Relaxed structures: Fm-3m BaF2(111) on Cmc21 Ag5SbS4(110)

4 cells of BaF2(111) on 1 of Ag5SbS4(110), with [1-21] along [1-10]; the film is strained by −1.4% and −3.3% in the plane and +2.2% along its normal. The learned potential PET-MAD placed the film on the substrate, for up to three pairs of terminations. DFT then relaxed up to 6 Å on each side of the interface, with the rest of the substrate held and the rest of the film rigid, and the same atoms of each slab alone.

The interface (40 Ag, 24 Ba, 48 F, 32 S and 8 Sb atoms), relaxed in r2SCAN+rVV10:
152
Lattice="7.2866 0 0 0 8.5809 0 0 0 64" pbc="T T F"
S 1.92 7.111 7.433
Ag 4.087 6.183 7.666
S 6.182 5.131 7.966
Ag 6.967 7.244 9.099
Ag 2.856 8.447 9.119
Ag 1.976 5.632 9.5
Sb 5.66 3.694 9.838
S 7.092 0.343 10.945
Ag 2.178 3.043 11.039
S 4.014 5.085 11.056
S 3.413 0.966 11.154
S 0.245 4.56 11.2
Ag 5.295 7.206 11.483
Sb 1.726 8.024 12.202
Ag 5.451 1.287 12.8
Ag 0.45 2.977 13.239
Ag 3.688 4.242 13.453
Ag 6.634 5.687 13.559
S 1.46 0.867 14.18
S 4.864 7.349 14.196
S 5.526 3.059 14.615
S 1.643 5.157 14.631
Ag 3.756 1.396 15.252
Ag 6.702 8.533 15.358
Ag 2.587 7.235 15.683
Ag 5.048 5.687 16.068
Sb 1.331 3.683 16.569
Ag 5.16 2.945 17.31
S 2.955 0.312 17.595
S 6.516 0.867 17.711
S 7.001 5.157 17.683
S 3.275 4.603 17.798
Ag 1.069 7.235 18.083
Sb 4.898 7.973 18.824
Ag 1.182 1.396 19.325
Ag 3.643 2.945 19.71
Ag 6.814 4.242 20.035
Ag 2.473 5.687 20.141
S 4.586 0.867 20.762
S 0.703 7.349 20.778
S 1.366 3.059 21.197
S 4.769 5.157 21.213
Ag 6.882 1.396 21.834
Ag 2.542 8.533 21.94
Ag 5.713 7.235 22.265
Ag 0.887 5.687 22.65
Sb 4.457 3.683 23.151
Ag 1 2.945 23.892
S 6.081 0.312 24.177
S 2.355 0.867 24.293
S 2.84 5.157 24.265
S 6.401 4.603 24.38
Ag 4.195 7.235 24.665
Sb 0.738 7.973 25.406
Ag 4.308 1.396 25.907
Ag 6.769 2.945 26.292
Ag 2.653 4.242 26.617
Ag 5.599 5.687 26.723
S 0.426 0.867 27.344
S 3.829 7.349 27.36
S 4.492 3.059 27.779
S 0.609 5.157 27.795
Ag 2.722 1.396 28.416
Ag 5.618 0.052 28.491
Ag 1.623 7.262 28.759
Ag 3.886 5.529 29.151
Sb 0.312 3.744 29.775
Ag 4.016 2.918 30.606
S 1.797 0.296 30.772
S 5.933 5.284 30.802
S 5.302 0.802 30.898
Ag 7.143 7.372 30.923
S 2.239 4.641 31.018
Sb 3.678 7.977 32.125
Ag 0.017 1.319 32.495
Ag 2.329 2.927 32.919
Ag 6.45 4.226 32.858
S 3.166 0.793 34.007
Ag 5.176 2.03 34.281
S 0.153 2.857 34.481
F 4.856 6.955 36.543
F 4.754 2.683 36.568
F 1.163 0.496 36.705
F 1.225 4.894 36.667
Ba 6.029 0.506 37.514
Ba 2.323 2.682 37.487
Ba 6.049 4.829 37.468
Ba 2.423 6.987 37.502
F 3.614 4.808 38.446
F 3.598 0.563 38.462
F 7.181 2.676 38.454
F 7.225 6.959 38.462
F 2.377 2.679 40.146
F 6.043 4.821 40.145
F 6.038 0.523 40.161
F 2.405 6.968 40.154
Ba 3.591 0.535 41.126
Ba 7.232 2.676 41.126
Ba 3.598 4.818 41.113
Ba 7.24 6.961 41.124
F 1.149 0.53 42.069
F 4.793 2.675 42.069
F 1.149 4.82 42.069
F 4.793 6.965 42.069
F 3.602 0.531 43.816
F 7.245 2.676 43.816
F 3.602 4.822 43.816
F 7.245 6.967 43.816
Ba 1.161 0.531 44.759
Ba 4.804 2.676 44.759
Ba 1.161 4.821 44.759
Ba 4.804 6.967 44.759
F 6.007 0.53 45.701
F 2.364 2.675 45.701
F 6.007 4.82 45.701
F 2.364 6.965 45.701
F 1.173 0.531 47.448
F 4.816 2.676 47.448
F 1.173 4.822 47.448
F 4.816 6.967 47.448
Ba 6.019 0.531 48.391
Ba 2.375 2.676 48.391
Ba 6.019 4.821 48.391
Ba 2.375 6.967 48.391
F 3.578 0.53 49.333
F 7.221 2.675 49.333
F 3.578 4.82 49.333
F 7.221 6.965 49.333
F 6.031 0.531 51.079
F 2.387 2.676 51.079
F 6.031 4.822 51.079
F 2.387 6.967 51.079
Ba 3.588 0.531 52.033
Ba 7.232 2.676 52.033
Ba 3.588 4.821 52.033
Ba 7.232 6.966 52.033
F 1.142 0.531 52.992
F 4.785 2.676 52.992
F 1.142 4.821 52.992
F 4.785 6.966 52.992
F 3.595 0.527 54.7
F 7.238 2.673 54.7
F 3.595 4.818 54.7
F 7.238 6.963 54.7
Ba 1.155 0.526 55.662
Ba 4.798 2.671 55.662
Ba 1.155 4.817 55.662
Ba 4.798 6.962 55.662
F 5.998 0.527 56.556
F 2.354 2.673 56.556
F 5.998 4.818 56.556
F 2.354 6.963 56.556

The strained slab of Fm-3m BaF2(111) alone (24 Ba and 48 F atoms), relaxed in r2SCAN+rVV10:
72
Lattice="7.2866 0 0 0 8.5809 0 0 0 33.6" pbc="T T F"
F 1.177 0.518 6.82
F 4.823 2.667 6.82
F 1.179 4.811 6.819
F 4.824 6.958 6.82
Ba 6.025 0.521 7.713
Ba 2.381 2.666 7.712
Ba 6.023 4.812 7.713
Ba 2.38 6.956 7.712
F 3.583 0.522 8.673
F 7.228 2.665 8.674
F 3.582 4.811 8.673
F 7.228 6.956 8.675
F 6.037 0.524 10.38
F 2.394 2.669 10.381
F 6.036 4.814 10.382
F 2.394 6.96 10.381
Ba 3.593 0.523 11.34
Ba 7.237 2.669 11.34
Ba 3.592 4.814 11.342
Ba 7.236 6.96 11.341
F 1.149 0.524 12.294
F 4.792 2.669 12.294
F 1.149 4.814 12.294
F 4.792 6.96 12.294
F 3.601 0.526 14.04
F 7.244 2.671 14.04
F 3.601 4.816 14.04
F 7.244 6.961 14.04
Ba 1.16 0.525 14.983
Ba 4.804 2.671 14.983
Ba 1.16 4.816 14.983
Ba 4.804 6.961 14.983
F 6.006 0.524 15.925
F 2.363 2.669 15.925
F 6.006 4.814 15.925
F 2.363 6.96 15.925
F 1.172 0.526 17.672
F 4.816 2.671 17.672
F 1.172 4.816 17.672
F 4.816 6.961 17.672
Ba 6.018 0.525 18.615
Ba 2.375 2.671 18.615
Ba 6.018 4.816 18.615
Ba 2.375 6.961 18.615
F 3.577 0.524 19.557
F 7.221 2.669 19.557
F 3.577 4.814 19.557
F 7.221 6.96 19.557
F 6.03 0.526 21.303
F 2.387 2.671 21.303
F 6.03 4.816 21.303
F 2.387 6.961 21.303
Ba 3.588 0.525 22.257
Ba 7.231 2.67 22.257
Ba 3.588 4.815 22.257
Ba 7.231 6.961 22.257
F 1.141 0.525 23.216
F 4.785 2.67 23.216
F 1.141 4.816 23.216
F 4.785 6.961 23.216
F 3.594 0.522 24.924
F 7.237 2.667 24.924
F 3.594 4.812 24.924
F 7.237 6.957 24.924
Ba 1.154 0.52 25.886
Ba 4.797 2.666 25.886
Ba 1.154 4.811 25.886
Ba 4.797 6.956 25.886
F 5.997 0.522 26.78
F 2.354 2.667 26.78
F 5.997 4.812 26.78
F 2.354 6.957 26.78
